Relaxed point defects in YHf2N3 (P-3m1)

Each is one defect in a periodic cell, named by the atoms that it adds and removes. Nearby atoms may have rearranged, and its site needn't be the most stable one. Unless it was free, the lattice is the bulk crystal's, which may come from another functional.

Ru in place of one Y atom (Hf18N27RuY8), relaxed in r2SCAN:
54
Lattice="9.7859 0 0 -4.8929 8.4748 0 4.8929 2.8249 8.0901" pbc="T T T"
Ru 0 0 0
Y 3.204 0 0
Y 6.582 0 0
Y -1.602 2.775 0
Y 1.602 2.775 0
Y 0 5.65 0.003
Y -3.291 5.7 0
Y 3.291 5.7 0
N 1.575 0.909 1.504
N 4.893 0.925 1.497
N 8.211 0.909 1.504
N 0 3.752 1.518
N 3.247 3.775 1.497
N 6.539 3.775 1.497
N -1.643 6.599 1.518
N 1.643 6.599 1.518
N 4.893 6.656 1.504
Hf 9.786 1.856 2.747
Hf 1.638 4.704 2.728
Hf 8.148 4.704 2.728
Hf 0 7.541 2.728
Hf 3.286 7.547 2.747
Hf 6.5 7.547 2.747
Hf 3.294 1.902 2.751
Hf 6.492 1.902 2.751
Hf 4.893 4.671 2.751
N 1.632 2.823 4.045
N 4.893 2.825 4.032
N 8.154 2.823 4.045
N 0 5.65 4.045
N 3.264 5.65 4.045
N 6.522 5.65 4.045
N -1.632 8.477 4.045
N 1.632 8.477 4.045
N 4.893 8.475 4.058
Hf 3.286 3.753 5.343
Hf 6.5 3.753 5.343
Hf 4.893 6.628 5.339
Hf 0 9.444 5.343
Hf 3.294 9.398 5.339
Hf 6.492 9.398 5.339
Hf 9.786 3.758 5.362
Hf 1.638 6.596 5.362
Hf 8.148 6.596 5.362
N 4.893 4.644 6.586
N 8.143 4.701 6.572
N 11.429 4.701 6.572
N 3.247 7.525 6.593
N 6.539 7.525 6.593
N 9.786 7.547 6.572
N 1.575 10.39 6.586
N 4.893 10.375 6.593
N 8.211 10.39 6.586
Y 9.786 5.65 8.087

Ru in place of one Hf atom (Hf17N27RuY9), relaxed in r2SCAN:
54
Lattice="9.7859 0 0 -4.8929 8.4748 0 4.8929 2.8249 8.0901" pbc="T T T"
Y 9.786 0.01 0.023
Y 1.623 2.82 0.023
Y 4.893 2.825 0.003
Y 8.163 2.82 0.023
Y 3.262 5.65 0.003
Y 6.524 5.65 0.003
N 1.659 0.925 1.527
N 8.127 0.925 1.527
N 4.893 0.954 1.521
N 0 3.799 1.527
N 3.254 3.762 1.528
N 6.531 3.762 1.528
N -1.641 6.586 1.521
N 1.641 6.586 1.521
N 4.893 6.6 1.528
Hf 3.236 1.879 2.734
Hf 6.55 1.879 2.734
Ru 9.786 1.883 2.716
Hf 1.615 4.688 2.734
Hf 4.893 4.708 2.742
Hf 8.171 4.688 2.734
Hf 0 7.533 2.74
Hf 3.271 7.557 2.734
Hf 6.514 7.557 2.734
N 1.653 2.838 4.043
N 4.893 2.815 4.047
N 8.133 2.838 4.043
N 0 5.645 4.038
N 3.254 5.655 4.047
N 6.532 5.655 4.047
N 4.893 8.45 4.043
N -1.635 8.477 4.038
N 1.635 8.477 4.038
Hf 9.786 3.753 5.328
Hf 3.274 9.423 5.328
Hf 6.512 9.423 5.328
Hf 3.292 3.784 5.383
Hf 6.493 3.784 5.383
Hf 1.638 6.587 5.354
Hf 4.893 6.556 5.383
Hf 8.148 6.587 5.354
Hf 0 9.425 5.354
N 4.893 4.708 6.603
N 8.154 4.701 6.567
N 11.418 4.701 6.567
N 3.269 7.536 6.567
N 6.517 7.536 6.567
N 9.786 7.533 6.562
N 1.636 10.363 6.567
N 4.893 10.358 6.563
N 8.149 10.363 6.567
Y 8.165 2.819 8.059
Y 11.407 2.819 8.059
Y 4.893 8.486 8.059

Ru in place of one N atom (Hf18N26RuY9), relaxed in r2SCAN:
54
Lattice="9.7859 0 0 -4.8929 8.4748 0 4.8929 2.8249 8.0901" pbc="T T T"
Y 3.268 0.01 0
Y 6.518 0.01 0
Y 1.643 2.825 0
Y 4.893 2.825 0
Y 8.143 2.825 0
Y 3.268 5.64 0
Y 6.518 5.64 0
Y 4.893 8.475 0.052
N 1.68 0.97 1.473
N 4.893 0.956 1.52
N 8.106 0.97 1.473
N 0 3.809 1.481
N 3.274 3.76 1.52
N 6.512 3.76 1.52
N 4.893 6.535 1.473
N -1.594 6.57 1.481
N 1.594 6.57 1.481
Hf 3.242 1.872 2.738
Hf 6.544 1.872 2.738
Hf 9.786 1.999 2.657
Hf 1.637 4.705 2.732
Hf 4.893 4.732 2.738
Hf 8.149 4.705 2.732
Hf 0 7.54 2.732
Hf 3.162 7.475 2.657
Hf 6.624 7.475 2.657
N 4.893 2.825 4.047
N 1.663 2.881 4.045
N 8.123 2.881 4.045
N 0 5.65 4.043
N 3.23 5.594 4.045
N 6.556 5.594 4.045
N -1.567 8.475 4.045
N 1.567 8.475 4.045
Ru 4.893 8.475 4.045
Hf 9.786 3.743 5.352
Hf 3.256 3.77 5.358
Hf 6.529 3.77 5.358
Hf 4.893 6.476 5.433
Hf 1.651 6.603 5.352
Hf 8.135 6.603 5.352
Hf 0 9.41 5.358
Hf 3.162 9.474 5.433
Hf 6.624 9.474 5.433
N 4.893 4.665 6.609
N 8.167 4.715 6.57
N 11.405 4.715 6.57
N 3.213 7.505 6.617
N 6.573 7.505 6.617
N 9.786 7.519 6.57
N 1.594 10.38 6.609
N 4.893 10.414 6.617
N 8.192 10.38 6.609
Y 4.893 8.475 8.039
